Relaxed structures from a DFT study of interstitial H at the I2 stacking fault on (0001) in AlN (P63mc)

They can include metastable forms and reference structures, such as a clean host or a free molecule. Learned potentials proposed many of the starting structures, and made any amorphous part.

A guest at one site (Al120HN120, charge +1), relaxed in r2SCAN:
241
Lattice="9.3213 -5.3817 0 0 10.7633 0 -1.5536 -0.8969 24.9637" pbc="T T T"
N 7.751 -2.674 1.846
N 3.126 0.005 1.846
N 6.212 0 1.848
N 1.566 2.707 1.846
N 7.759 2.67 1.846
N 3.105 5.382 1.848
N 6.19 5.387 1.846
N 1.558 8.052 1.846
N 4.657 -2.69 1.853
N -0.002 0 1.9
N 4.66 2.692 1.853
N -0.002 5.38 1.853
Al 1.67 -0.965 2.441
Al -0.002 1.931 2.441
Al 7.647 4.417 2.441
Al 6.204 -3.583 2.455
Al 4.678 -0.9 2.452
Al 7.759 -0.878 2.452
Al 3.112 1.799 2.455
Al 6.199 1.779 2.452
Al 1.558 4.503 2.452
Al 4.639 4.481 2.452
Al -0.002 7.167 2.455
Al 3.118 7.161 2.452
H -0.001 0 2.925
N 6.212 -3.587 4.345
N 1.539 -0.889 4.326
N 4.656 -0.896 4.345
N 7.766 -0.899 4.345
N -0.002 1.78 4.326
N 3.105 1.794 4.345
N 6.214 1.796 4.345
N 1.551 4.483 4.345
N 4.66 4.486 4.345
N 7.778 4.492 4.326
N -0.002 7.176 4.345
N 3.103 7.177 4.345
Al 4.657 -2.69 4.952
Al 7.76 -2.69 4.952
Al -0.002 0 5.019
Al 3.108 0.005 4.952
Al 6.212 0 4.953
Al 1.557 2.692 4.952
Al 4.66 2.692 4.952
Al 7.768 2.686 4.952
Al -0.002 5.381 4.952
Al 3.105 5.382 4.953
Al 6.209 5.386 4.952
Al 1.549 8.068 4.952
N 4.659 -2.691 6.842
N 7.769 -2.693 6.84
N 3.101 -0.001 6.84
N 6.212 0 6.842
N 1.548 2.689 6.84
N 4.657 2.691 6.842
N 7.766 2.695 6.84
N -0.002 5.383 6.842
N 3.105 5.382 6.842
N 6.216 5.38 6.84
N 1.551 8.077 6.84
N -0.002 0 6.871
Al 6.212 -3.588 7.449
Al 4.659 -0.897 7.448
Al 7.766 -0.896 7.448
Al 3.105 1.794 7.449
Al 6.211 1.794 7.448
Al 1.551 4.486 7.448
Al 4.658 4.484 7.448
Al -0.002 7.176 7.449
Al 3.106 7.176 7.448
Al 1.558 -0.901 7.464
Al -0.002 1.802 7.464
Al 7.758 4.481 7.464
N 6.212 -3.588 9.339
N 1.552 -0.897 9.347
N 4.658 -0.896 9.338
N 7.765 -0.897 9.338
N -0.002 1.795 9.347
N 3.104 1.794 9.339
N 6.213 1.794 9.338
N 1.551 4.484 9.338
N 4.659 4.486 9.338
N 7.764 4.484 9.347
N -0.002 7.176 9.339
N 3.104 7.176 9.338
Al 4.658 -2.69 9.942
Al 7.764 -2.689 9.946
Al -0.002 0 9.948
Al 3.107 0.001 9.946
Al 6.212 0 9.942
Al 1.553 2.692 9.946
Al 4.659 2.691 9.942
Al 7.765 2.689 9.946
Al -0.002 5.381 9.942
Al 3.105 5.382 9.942
Al 6.21 5.383 9.946
Al 1.551 8.071 9.946
N 4.658 -2.69 11.846
N 7.765 -2.69 11.849
N 3.105 0.001 11.849
N 6.212 0 11.846
N 1.552 2.691 11.849
N 4.659 2.691 11.846
N 7.766 2.69 11.849
N -0.002 5.381 11.846
N 3.105 5.382 11.846
N 6.211 5.382 11.849
N 1.551 8.072 11.849
N -0.002 0 11.85
Al 7.765 -4.484 12.46
Al 3.105 -1.794 12.458
Al 6.211 -1.793 12.458
Al 1.552 0.897 12.46
Al 4.659 0.898 12.458
Al 7.766 0.896 12.458
Al -0.002 3.588 12.458
Al 3.106 3.588 12.458
Al 6.212 3.588 12.458
Al 1.551 6.278 12.458
Al 4.658 6.279 12.458
Al -0.002 8.969 12.46
N 7.765 -4.485 14.366
N 3.105 -1.794 14.365
N 6.212 -1.794 14.365
N 1.551 0.897 14.366
N 4.659 0.898 14.365
N 7.766 0.897 14.365
N -0.002 3.588 14.365
N 3.105 3.588 14.365
N 6.212 3.588 14.365
N 1.551 6.279 14.365
N 4.658 6.279 14.365
N -0.002 8.97 14.366
Al 6.212 -3.588 14.97
Al 1.551 -0.897 14.971
Al 4.658 -0.896 14.97
Al 7.765 -0.897 14.97
Al -0.002 1.794 14.971
Al 3.105 1.794 14.97
Al 6.212 1.795 14.97
Al 1.551 4.485 14.97
Al 4.659 4.485 14.97
Al 7.765 4.485 14.971
Al -0.002 7.176 14.97
Al 3.105 7.176 14.97
N 6.212 -3.588 16.868
N 1.551 -0.897 16.868
N 4.658 -0.897 16.867
N 7.765 -0.896 16.867
N -0.003 1.794 16.868
N 3.105 1.794 16.867
N 6.212 1.795 16.867
N 1.551 4.485 16.867
N 4.659 4.485 16.867
N 7.765 4.485 16.868
N -0.002 7.176 16.868
N 3.105 7.176 16.867
Al 7.765 -4.485 17.458
Al 3.105 -1.793 17.456
Al 6.212 -1.794 17.456
Al 1.551 0.897 17.457
Al 4.659 0.898 17.456
Al 7.766 0.898 17.457
Al -0.002 3.588 17.456
Al 3.105 3.588 17.456
Al 6.213 3.588 17.458
Al 1.551 6.279 17.456
Al 4.659 6.279 17.457
Al -0.003 8.97 17.458
N 7.765 -4.486 19.36
N 3.104 -1.793 19.356
N 6.212 -1.795 19.356
N 1.551 0.897 19.357
N 4.659 0.898 19.356
N 7.766 0.898 19.357
N -0.002 3.587 19.356
N 3.106 3.589 19.356
N 6.213 3.589 19.36
N 1.55 6.279 19.356
N 4.659 6.278 19.357
N -0.004 8.97 19.36
Al 6.212 -3.587 19.943
Al 1.551 -0.897 19.943
Al 4.658 -0.897 19.939
Al 7.766 -0.897 19.94
Al -0.002 1.794 19.943
Al 3.105 1.794 19.94
Al 6.212 1.794 19.943
Al 1.551 4.485 19.939
Al 4.658 4.485 19.943
Al 7.766 4.485 19.948
Al -0.002 7.176 19.943
Al 3.105 7.176 19.94
N 6.214 -3.588 21.848
N 1.55 -0.898 21.848
N 4.658 -0.897 21.84
N 7.766 -0.896 21.84
N -0.004 1.794 21.848
N 3.104 1.794 21.84
N 6.211 1.796 21.848
N 1.551 4.485 21.84
N 4.66 4.484 21.848
N -0.002 7.177 21.848
N 3.106 7.175 21.84
N 7.766 4.485 21.86
Al 7.766 -4.48 22.429
Al 3.108 -1.795 22.424
Al 6.212 -1.79 22.424
Al 1.553 0.898 22.425
Al 4.656 0.896 22.424
Al 7.766 0.895 22.425
Al -0.002 3.591 22.424
Al 3.102 3.586 22.424
Al 6.208 3.586 22.429
Al 1.554 6.277 22.424
Al 4.657 6.28 22.425
Al 0.002 8.968 22.429
N 3.107 -1.795 24.325
N 6.213 -1.791 24.325
N 1.553 0.898 24.328
N 4.656 0.897 24.325
N 7.766 0.895 24.328
N -0.003 3.59 24.325
N 3.103 3.586 24.325
N 1.554 6.278 24.325
N 4.657 6.28 24.328
N 7.766 -4.488 24.352
N 6.215 3.59 24.352
N -0.005 8.971 24.352
Al 6.201 -3.578 24.908
Al 1.565 -0.891 24.908
Al 4.658 -0.897 24.911
Al 7.766 -0.899 24.916
Al 0.009 1.804 24.908
Al 3.107 1.795 24.916
Al 6.21 1.779 24.908
Al 1.551 4.485 24.911
Al 4.645 4.49 24.908
Al 7.766 4.485 24.862
Al 0 7.161 24.908
Al 3.103 7.177 24.916

A guest at one site (Al120HN120, charge +1), relaxed in r2SCAN:
241
Lattice="9.3213 -5.3817 0 0 10.7633 0 -1.5536 -0.8969 24.9637" pbc="T T T"
N 4.661 -2.689 1.87
N 7.77 -2.691 1.87
N 0.002 0.001 1.873
N 3.108 0.002 1.875
N 6.214 0.001 1.873
N 1.556 2.69 1.875
N 4.66 2.69 1.875
N 7.767 2.691 1.871
N 0.002 5.381 1.87
N 3.108 5.381 1.873
N 6.214 5.381 1.87
N 1.554 8.074 1.87
Al 6.215 -3.587 2.453
Al 1.555 -0.896 2.459
Al 4.661 -0.896 2.459
Al 7.768 -0.897 2.454
Al 0.001 1.795 2.459
Al 3.108 1.794 2.463
Al 6.214 1.795 2.459
Al 1.554 4.484 2.459
Al 4.661 4.484 2.459
Al 7.768 4.485 2.454
Al 0.001 7.176 2.453
Al 3.108 7.176 2.454
N 6.215 -3.587 4.355
N 1.557 -0.895 4.365
N 4.659 -0.895 4.365
N 7.767 -0.896 4.355
N 0.003 1.796 4.365
N 3.108 1.794 4.377
N 6.212 1.796 4.365
N 1.554 4.482 4.365
N 4.662 4.482 4.365
N 7.769 4.486 4.355
N 0.001 7.176 4.355
N 3.108 7.175 4.355
Al 4.661 -2.694 4.939
Al 7.766 -2.689 4.939
Al -0.001 -0.001 4.941
Al 3.108 -0.002 4.949
Al 6.217 -0.001 4.941
Al 1.552 2.693 4.949
Al 4.664 2.693 4.949
Al 7.771 2.693 4.939
Al -0.002 5.383 4.939
Al 3.108 5.384 4.941
Al 6.218 5.383 4.939
Al 1.554 8.07 4.939
N 4.661 -2.693 6.84
N 7.767 -2.689 6.84
N -0.001 -0.001 6.844
N 6.217 -0.001 6.844
N 7.77 2.693 6.84
N -0.002 5.383 6.84
N 3.108 5.384 6.844
N 6.217 5.383 6.84
N 1.555 8.071 6.84
N 3.108 0.007 6.877
N 1.56 2.688 6.877
N 4.656 2.688 6.877
Al 6.215 -3.587 7.427
Al 1.541 -0.907 7.425
Al 4.674 -0.907 7.425
Al 7.771 -0.898 7.431
Al -0.015 1.788 7.425
Al 3.108 1.794 7.394
Al 6.23 1.788 7.425
Al 1.552 4.502 7.425
Al 4.664 4.502 7.425
Al 7.766 4.484 7.431
Al 0.001 7.176 7.427
Al 3.108 7.179 7.431
N 6.215 -3.587 9.327
N 1.538 -0.913 9.325
N 4.678 -0.913 9.325
N 7.771 -0.898 9.331
N -0.022 1.788 9.325
N 6.238 1.788 9.325
N 1.548 4.508 9.325
N 4.667 4.508 9.325
N 7.766 4.484 9.331
N 0.001 7.176 9.327
N 3.108 7.179 9.331
N 3.108 1.794 9.441
Al 4.668 -2.709 9.932
Al 7.749 -2.687 9.932
Al 3.108 -0.14 9.921
Al -0.009 -0.005 9.934
Al 6.224 -0.005 9.934
Al 7.788 2.694 9.932
Al 1.432 2.762 9.921
Al 4.783 2.762 9.921
Al -0.012 5.397 9.932
Al 3.108 5.393 9.933
Al 6.227 5.397 9.932
Al 1.547 8.055 9.932
H 3.108 1.795 10.477
N 4.662 -2.689 11.836
N 7.77 -2.692 11.836
N -0.003 -0.002 11.835
N 3.108 0.005 11.814
N 6.218 -0.002 11.835
N 1.558 2.689 11.814
N 4.658 2.689 11.814
N 7.767 2.69 11.836
N 0.002 5.382 11.836
N 3.108 5.386 11.835
N 6.213 5.382 11.836
N 1.554 8.074 11.836
Al 7.766 -4.485 12.456
Al 3.108 -1.801 12.458
Al 6.216 -1.795 12.456
Al 1.541 0.89 12.455
Al 4.674 0.89 12.455
Al 7.771 0.897 12.456
Al -0.005 3.592 12.458
Al 3.108 3.603 12.455
Al 6.221 3.592 12.458
Al 1.553 6.281 12.456
Al 4.662 6.281 12.456
Al -0.001 8.968 12.456
N 1.555 0.898 14.348
N 4.661 0.898 14.348
N 3.108 3.587 14.348
N 7.768 -4.485 14.355
N 3.108 -1.791 14.353
N 6.216 -1.794 14.355
N 7.769 0.897 14.355
N 0.003 3.587 14.353
N 6.212 3.587 14.353
N 1.555 6.28 14.355
N 4.661 6.28 14.355
N 0 8.97 14.355
Al 6.215 -3.588 14.972
Al 1.553 -0.897 14.971
Al 4.663 -0.897 14.971
Al 7.769 -0.897 14.972
Al 0 1.793 14.971
Al 3.108 1.794 14.968
Al 6.216 1.793 14.971
Al 1.555 4.486 14.971
Al 4.661 4.486 14.971
Al 7.768 4.485 14.972
Al 0.001 7.176 14.972
Al 3.108 7.177 14.972
N 6.215 -3.588 16.862
N 1.554 -0.896 16.86
N 4.661 -0.896 16.86
N 7.769 -0.897 16.861
N 0.001 1.794 16.86
N 3.108 1.794 16.858
N 6.214 1.794 16.86
N 1.555 4.485 16.86
N 4.661 4.485 16.86
N 7.768 4.484 16.861
N 0.001 7.176 16.862
N 3.108 7.177 16.861
Al 7.768 -4.485 17.464
Al 3.108 -1.793 17.464
Al 6.215 -1.794 17.464
Al 1.555 0.897 17.464
Al 4.661 0.897 17.464
Al 7.769 0.897 17.464
Al 0.001 3.588 17.464
Al 3.108 3.588 17.464
Al 6.214 3.588 17.464
Al 1.554 6.279 17.464
Al 4.661 6.279 17.464
Al 0 8.97 17.464
N 7.769 -4.484 19.357
N 3.108 -1.793 19.357
N 6.215 -1.793 19.357
N 1.555 0.897 19.356
N 4.661 0.897 19.357
N 7.768 0.897 19.357
N 0.001 3.588 19.357
N 3.108 3.588 19.357
N 6.215 3.588 19.357
N 1.554 6.279 19.357
N 4.661 6.279 19.357
N 0.001 8.97 19.357
Al 6.215 -3.588 19.955
Al 1.554 -0.897 19.956
Al 4.661 -0.897 19.956
Al 7.769 -0.897 19.956
Al 0.001 1.794 19.956
Al 3.108 1.794 19.956
Al 6.215 1.794 19.956
Al 1.554 4.485 19.956
Al 4.661 4.485 19.956
Al 7.768 4.485 19.956
Al 0.001 7.176 19.955
Al 3.108 7.176 19.956
N 6.215 -3.588 21.851
N 1.554 -0.896 21.851
N 4.661 -0.897 21.851
N 7.769 -0.897 21.851
N 0.001 1.794 21.851
N 3.108 1.794 21.852
N 6.215 1.794 21.852
N 1.554 4.485 21.851
N 4.661 4.485 21.852
N 7.768 4.485 21.851
N 0.001 7.176 21.851
N 3.108 7.176 21.851
Al 7.769 -4.484 22.446
Al 3.108 -1.793 22.446
Al 6.215 -1.794 22.446
Al 1.554 0.897 22.446
Al 4.661 0.897 22.446
Al 7.768 0.897 22.445
Al 0.001 3.588 22.446
Al 3.108 3.588 22.446
Al 6.215 3.588 22.446
Al 1.554 6.279 22.446
Al 4.661 6.279 22.445
Al 0.001 8.97 22.446
N 7.769 -4.484 24.344
N 3.107 -1.793 24.345
N 6.214 -1.793 24.344
N 1.554 0.897 24.345
N 4.66 0.897 24.345
N 7.768 0.897 24.344
N 0.001 3.587 24.345
N 3.107 3.587 24.345
N 6.215 3.588 24.345
N 1.554 6.278 24.344
N 4.661 6.279 24.344
N 0.001 8.97 24.344
Al 3.108 -3.587 24.933
Al 6.215 -3.588 24.933
Al -1.552 -0.896 24.934
Al 1.554 -0.896 24.936
Al 4.661 -0.896 24.934
Al 0.001 1.794 24.936
Al 3.107 1.794 24.936
Al 6.214 1.794 24.933
Al -1.552 4.485 24.933
Al 1.554 4.484 24.934
Al 4.661 4.485 24.933
Al 0.001 7.176 24.933

A guest at one site (Al120HN120, charge +1), relaxed in r2SCAN:
241
Lattice="9.3213 -5.3817 0 0 10.7633 0 -1.5536 -0.8969 24.9637" pbc="T T T"
N 4.662 -2.695 1.87
N 7.77 -2.695 1.873
N 0.001 -0.004 1.875
N 3.107 -0.004 1.873
N 6.216 -0.004 1.87
N 1.553 2.686 1.873
N 4.661 2.687 1.87
N 7.768 2.688 1.873
N 0.001 5.377 1.87
N 3.107 5.377 1.87
N 6.216 5.378 1.873
N 1.555 8.069 1.873
Al 6.215 -3.591 2.459
Al 1.554 -0.901 2.462
Al 4.662 -0.902 2.457
Al 7.769 -0.901 2.459
Al 0.001 1.789 2.463
Al 3.108 1.79 2.459
Al 6.214 1.789 2.457
Al 1.554 4.48 2.459
Al 4.661 4.48 2.457
Al 7.769 4.481 2.462
Al 0.001 7.17 2.457
Al 3.109 7.171 2.457
N 6.215 -3.593 4.359
N 1.554 -0.904 4.368
N 4.663 -0.905 4.357
N 7.769 -0.905 4.36
N 0.001 1.785 4.368
N 3.108 1.788 4.359
N 6.213 1.785 4.357
N 1.554 4.477 4.36
N 4.66 4.477 4.357
N 7.769 4.478 4.368
N 0.001 7.166 4.357
N 3.11 7.167 4.357
Al 4.661 -2.697 4.944
Al 7.767 -2.697 4.945
Al 3.113 -0.005 4.939
Al 6.215 -0.008 4.944
Al 1.556 2.685 4.945
Al 4.662 2.684 4.944
Al 7.768 2.678 4.938
Al 0.001 5.373 4.944
Al 3.108 5.374 4.944
Al 6.21 5.376 4.939
Al 1.555 8.059 4.938
Al 0.001 -0.008 4.951
N 4.661 -2.699 6.847
N 3.116 -0.007 6.841
N 6.216 -0.011 6.846
N 4.662 2.682 6.847
N 7.766 2.673 6.84
N 0.001 5.371 6.847
N 3.107 5.371 6.846
N 6.207 5.375 6.841
N 1.557 8.055 6.84
N 7.768 -2.7 6.851
N 0.001 -0.013 6.875
N 1.555 2.682 6.851
Al 6.211 -3.597 7.431
Al 1.578 -0.92 7.4
Al 4.666 -0.907 7.433
Al 7.768 -0.903 7.432
Al 0.001 1.797 7.421
Al 3.112 1.785 7.431
Al 6.212 1.78 7.43
Al 1.555 4.478 7.432
Al 4.657 4.474 7.433
Al 7.745 4.461 7.4
Al 0.001 7.163 7.427
Al 3.111 7.162 7.43
N 6.214 -3.598 9.335
N 1.578 -0.923 9.312
N 4.664 -0.906 9.336
N 7.771 -0.907 9.336
N 3.109 1.783 9.335
N 6.212 1.782 9.333
N 1.552 4.474 9.336
N 4.659 4.476 9.336
N 7.745 4.459 9.312
N 0.001 7.169 9.332
N 3.111 7.164 9.333
N 0.001 1.77 9.351
Al 0.001 -0.069 9.703
Al 4.661 -2.698 9.926
Al 7.753 -2.693 9.922
Al 3.12 -0.005 9.925
Al 6.216 -0.008 9.925
Al 1.57 2.689 9.922
Al 4.662 2.683 9.926
Al 7.761 2.67 9.915
Al 0.001 5.374 9.925
Al 3.107 5.374 9.925
Al 6.203 5.376 9.925
Al 1.562 8.051 9.915
H 0.001 1.002 11.298
N 4.663 -2.689 11.839
N 7.77 -2.697 11.842
N 3.123 -0.001 11.841
N 6.224 0.007 11.837
N 0.001 0.107 11.824
N 1.553 2.684 11.842
N 4.659 2.693 11.839
N 7.773 2.717 11.828
N 0.001 5.389 11.837
N 3.098 5.389 11.837
N 6.199 5.38 11.841
N 1.55 8.098 11.828
Al 7.773 0.907 12.449
Al 1.55 6.288 12.449
Al 0.001 8.956 12.435
Al 7.66 -4.449 12.519
Al 3.117 -1.793 12.455
Al 6.211 -1.781 12.453
Al 1.663 0.933 12.519
Al 4.68 0.903 12.455
Al 0.001 3.602 12.46
Al 3.112 3.601 12.453
Al 6.205 3.588 12.455
Al 4.642 6.285 12.455
N 0.001 9.006 14.323
N 7.759 -4.473 14.38
N 3.108 -1.785 14.356
N 6.215 -1.783 14.356
N 1.564 0.909 14.38
N 4.663 0.907 14.357
N 7.77 0.913 14.351
N 0.001 3.598 14.357
N 3.107 3.598 14.356
N 6.214 3.597 14.356
N 1.552 6.295 14.351
N 4.66 6.289 14.357
Al 6.2 -3.569 14.991
Al 1.561 -0.89 14.98
Al 4.662 -0.886 14.975
Al 7.768 -0.882 14.972
Al 0.001 1.811 14.983
Al 3.123 1.812 14.991
Al 6.216 1.803 14.974
Al 1.554 4.499 14.972
Al 4.661 4.496 14.975
Al 7.761 4.492 14.98
Al 0.001 7.194 14.963
Al 3.106 7.185 14.974
N 6.212 -3.577 16.872
N 1.553 -0.89 16.863
N 4.661 -0.888 16.864
N 7.769 -0.886 16.861
N 0 1.803 16.866
N 3.11 1.804 16.872
N 6.215 1.803 16.863
N 1.554 4.496 16.861
N 4.662 4.494 16.864
N 7.77 4.492 16.863
N 0 7.192 16.852
N 3.107 7.184 16.863
Al 7.768 -4.476 17.47
Al 3.108 -1.786 17.469
Al 6.215 -1.782 17.471
Al 1.555 0.905 17.471
Al 4.664 0.905 17.472
Al 7.77 0.908 17.464
Al 0 3.599 17.468
Al 3.107 3.6 17.471
Al 6.214 3.595 17.469
Al 1.552 6.29 17.465
Al 4.659 6.286 17.472
Al 0 8.979 17.473
N 7.768 -4.479 19.359
N 3.108 -1.788 19.359
N 6.215 -1.787 19.36
N 1.554 0.902 19.359
N 4.662 0.903 19.361
N 7.77 0.904 19.356
N 0 3.594 19.358
N 3.107 3.595 19.36
N 6.215 3.594 19.359
N 1.552 6.286 19.356
N 4.66 6.284 19.361
N 0 8.976 19.36
Al 6.214 -3.582 19.96
Al 1.554 -0.891 19.962
Al 4.661 -0.891 19.961
Al 7.769 -0.89 19.96
Al 0 1.8 19.96
Al 3.108 1.8 19.96
Al 6.216 1.8 19.96
Al 1.553 4.492 19.96
Al 4.661 4.49 19.961
Al 7.768 4.49 19.962
Al 0 7.181 19.961
Al 3.106 7.181 19.96
N 6.215 -3.585 21.853
N 1.554 -0.894 21.853
N 4.661 -0.894 21.853
N 7.769 -0.893 21.852
N 0 1.797 21.852
N 3.108 1.797 21.853
N 6.215 1.797 21.853
N 1.554 4.488 21.852
N 4.662 4.487 21.853
N 7.768 4.487 21.853
N 0 7.178 21.853
N 3.107 7.178 21.853
Al 7.768 -4.482 22.45
Al 3.107 -1.792 22.45
Al 6.215 -1.792 22.449
Al 1.554 0.899 22.45
Al 4.662 0.9 22.449
Al 0.001 3.59 22.449
Al 3.108 3.59 22.449
Al 4.661 6.281 22.449
Al 7.768 0.9 22.451
Al 6.215 3.59 22.45
Al 1.554 6.281 22.45
Al 0 8.972 22.451
N 7.768 -4.486 24.345
N 3.107 -1.794 24.345
N 6.215 -1.795 24.344
N 1.554 0.896 24.345
N 4.662 0.897 24.345
N 7.768 0.897 24.346
N 0.001 3.587 24.344
N 3.108 3.587 24.345
N 6.215 3.587 24.346
N 1.554 6.278 24.345
N 4.662 6.278 24.345
N 0 8.969 24.346
Al 6.215 -3.589 24.938
Al 1.554 -0.898 24.938
Al 4.662 -0.898 24.936
Al 7.768 -0.898 24.936
Al 0 1.793 24.938
Al 3.108 1.793 24.936
Al 6.215 1.793 24.938
Al 1.554 4.484 24.936
Al 4.662 4.484 24.938
Al 0.001 7.175 24.938
Al 3.108 7.174 24.936
Al -1.553 9.866 24.939

A guest at one site (Al120HN120, charge +1), relaxed in r2SCAN:
241
Lattice="9.3213 -5.3817 0 0 10.7633 0 -1.5536 -0.8969 24.9637" pbc="T T T"
H 0.945 0.547 1.52
N 0.087 0.051 1.812
N 4.655 -2.688 1.857
N 7.746 -2.671 1.856
N 3.084 -0.005 1.859
N 6.209 0.014 1.854
N 1.537 2.675 1.859
N 4.661 2.692 1.856
N 7.787 2.71 1.85
N -0.001 5.377 1.857
N 3.116 5.371 1.854
N 6.24 5.39 1.85
N 1.559 8.045 1.856
Al 6.203 -3.578 2.461
Al 1.639 -1.002 2.528
Al 4.667 -0.893 2.455
Al 7.755 -0.874 2.458
Al 3.114 1.799 2.468
Al 6.216 1.804 2.454
Al -0.049 1.922 2.528
Al 1.56 4.49 2.455
Al 4.67 4.483 2.454
Al 7.749 4.475 2.456
Al 0.003 7.162 2.461
Al 3.12 7.154 2.458
N 4.662 -0.891 4.348
N 6.223 1.804 4.346
N 1.559 4.484 4.348
N 4.673 4.489 4.346
N 7.794 4.501 4.326
N 6.217 -3.582 4.351
N 1.56 -0.904 4.375
N 7.769 -0.893 4.351
N -0.004 1.804 4.375
N 3.11 1.796 4.356
N 0.006 7.176 4.351
N 3.11 7.176 4.351
Al 4.661 -2.687 4.958
Al 7.755 -2.677 4.978
Al 0.01 0.006 4.976
Al 3.121 0.007 4.972
Al 6.217 0.009 4.956
Al 1.566 2.7 4.972
Al 4.669 2.696 4.957
Al 7.778 2.694 4.954
Al 0.003 5.381 4.958
Al 3.116 5.381 4.956
Al 6.222 5.39 4.954
Al 1.558 8.056 4.978
N 4.664 -2.688 6.847
N 6.217 0.005 6.846
N 4.665 2.694 6.845
N 7.773 2.699 6.842
N 0.004 5.384 6.847
N 3.112 5.383 6.846
N 6.223 5.383 6.842
N 7.769 -2.686 6.858
N 0.005 0.004 6.853
N 3.111 0.003 6.854
N 1.558 2.694 6.854
N 1.558 8.072 6.858
Al 6.215 -3.586 7.456
Al 1.559 -0.896 7.46
Al 4.666 -0.894 7.456
Al 7.77 -0.89 7.457
Al 0.003 1.799 7.46
Al 3.113 1.798 7.458
Al 6.218 1.799 7.451
Al 1.558 4.49 7.456
Al 4.666 4.487 7.451
Al 7.772 4.488 7.459
Al 0.001 7.177 7.456
Al 3.113 7.176 7.457
N 6.216 -3.587 9.345
N 1.556 -0.895 9.347
N 4.664 -0.895 9.345
N 7.77 -0.894 9.346
N 0.003 1.796 9.347
N 3.111 1.797 9.346
N 6.218 1.797 9.342
N 1.556 4.488 9.345
N 4.664 4.487 9.342
N 7.77 4.487 9.346
N 0.001 7.178 9.345
N 3.11 7.177 9.346
Al 4.663 -2.689 9.948
Al 7.769 -2.688 9.947
Al 0.003 0.002 9.95
Al 3.11 0.002 9.948
Al 6.217 0.003 9.947
Al 1.557 2.694 9.948
Al 4.664 2.694 9.946
Al 7.77 2.693 9.948
Al 0.002 5.384 9.948
Al 3.111 5.383 9.947
Al 6.216 5.384 9.948
Al 1.556 8.074 9.947
N 4.662 2.693 11.85
N 4.661 -2.689 11.851
N 7.768 -2.69 11.851
N 0.001 0.001 11.852
N 3.108 0.002 11.851
N 6.215 0.002 11.851
N 1.555 2.692 11.851
N 7.769 2.692 11.851
N 0.001 5.383 11.851
N 3.109 5.383 11.851
N 6.215 5.383 11.851
N 1.554 8.073 11.851
Al 7.768 -4.483 12.461
Al 3.108 -1.793 12.46
Al 6.215 -1.792 12.46
Al 1.554 0.898 12.461
Al 4.662 0.899 12.46
Al 7.769 0.898 12.461
Al 0.001 3.589 12.46
Al 3.108 3.589 12.46
Al 6.215 3.589 12.461
Al 1.555 6.279 12.46
Al 4.661 6.28 12.461
Al 0.001 8.97 12.461
N 7.767 -4.485 14.367
N 3.106 -1.793 14.366
N 6.214 -1.794 14.366
N 1.553 0.897 14.367
N 4.66 0.898 14.366
N 7.767 0.897 14.367
N -0.001 3.588 14.366
N 3.107 3.588 14.366
N 6.214 3.588 14.367
N 1.553 6.279 14.366
N 4.66 6.279 14.367
N -0.001 8.97 14.367
Al 6.214 -3.587 14.971
Al 1.552 -0.897 14.972
Al 4.66 -0.897 14.97
Al 7.767 -0.897 14.97
Al -0.001 1.794 14.972
Al 3.106 1.794 14.97
Al 6.213 1.794 14.971
Al 1.553 4.485 14.97
Al 4.66 4.485 14.971
Al 7.767 4.485 14.972
Al -0.001 7.176 14.971
Al 3.106 7.176 14.97
N 6.213 -3.588 16.869
N 1.551 -0.898 16.869
N 4.658 -0.898 16.867
N 7.766 -0.898 16.867
N -0.003 1.793 16.869
N 3.105 1.793 16.867
N 6.212 1.794 16.869
N 1.551 4.484 16.867
N 4.659 4.484 16.869
N 7.766 4.484 16.87
N -0.002 7.176 16.869
N 3.105 7.175 16.867
Al 7.766 -4.485 17.458
Al 3.105 -1.795 17.455
Al 6.212 -1.794 17.455
Al 1.551 0.896 17.456
Al 4.658 0.896 17.455
Al 7.766 0.896 17.455
Al -0.002 3.588 17.455
Al 3.104 3.587 17.455
Al 6.212 3.587 17.458
Al 1.552 6.278 17.455
Al 4.658 6.279 17.455
Al -0.002 8.969 17.458
N 7.764 -4.487 19.361
N 3.104 -1.795 19.355
N 6.211 -1.794 19.355
N 1.55 0.896 19.356
N 4.656 0.895 19.355
N 7.765 0.894 19.354
N -0.003 3.587 19.355
N 3.102 3.586 19.355
N 6.211 3.586 19.36
N 1.551 6.277 19.355
N 4.656 6.278 19.354
N -0.004 8.968 19.361
Al 6.208 -3.587 19.938
Al 1.552 -0.897 19.94
Al 4.657 -0.898 19.941
Al 7.764 -0.899 19.94
Al -0.001 1.794 19.94
Al 3.104 1.793 19.941
Al 6.21 1.788 19.937
Al 1.55 4.483 19.941
Al 4.653 4.485 19.937
Al 7.764 4.483 19.943
Al -0.003 7.171 19.938
Al 3.103 7.175 19.94
N 6.206 -3.587 21.84
N 1.552 -0.898 21.843
N 4.656 -0.899 21.843
N 7.763 -0.9 21.843
N -0.002 1.794 21.843
N 3.102 1.792 21.845
N 6.208 1.786 21.839
N 1.549 4.483 21.843
N 4.65 4.485 21.839
N -0.004 7.169 21.84
N 3.102 7.174 21.843
N 7.761 4.481 21.857
Al 7.762 -4.474 22.41
Al 3.105 -1.797 22.427
Al 6.209 -1.793 22.427
Al 1.55 0.896 22.428
Al 4.654 0.892 22.427
Al 7.764 0.892 22.425
Al -0.004 3.589 22.427
Al 3.099 3.585 22.427
Al 6.193 3.576 22.402
Al 1.551 6.275 22.427
Al 4.654 6.279 22.425
Al 0.006 8.96 22.41
N 7.759 -4.485 24.321
N 3.103 -1.797 24.332
N 6.21 -1.794 24.331
N 1.545 0.893 24.336
N 4.655 0.894 24.331
N 7.764 0.895 24.329
N -0.005 3.587 24.332
N 3.101 3.585 24.331
N 6.187 3.573 24.313
N 1.551 6.276 24.33
N 4.657 6.278 24.329
N -0.006 8.963 24.321
Al 7.734 4.466 24.76
Al 6.204 -3.583 24.913
Al 1.555 -0.903 24.908
Al 4.656 -0.897 24.917
Al 7.763 -0.899 24.919
Al -0.005 1.799 24.908
Al 3.102 1.792 24.919
Al 6.209 1.782 24.909
Al 1.551 4.482 24.917
Al 4.647 4.487 24.909
Al -0.002 7.165 24.913
Al 3.102 7.173 24.919
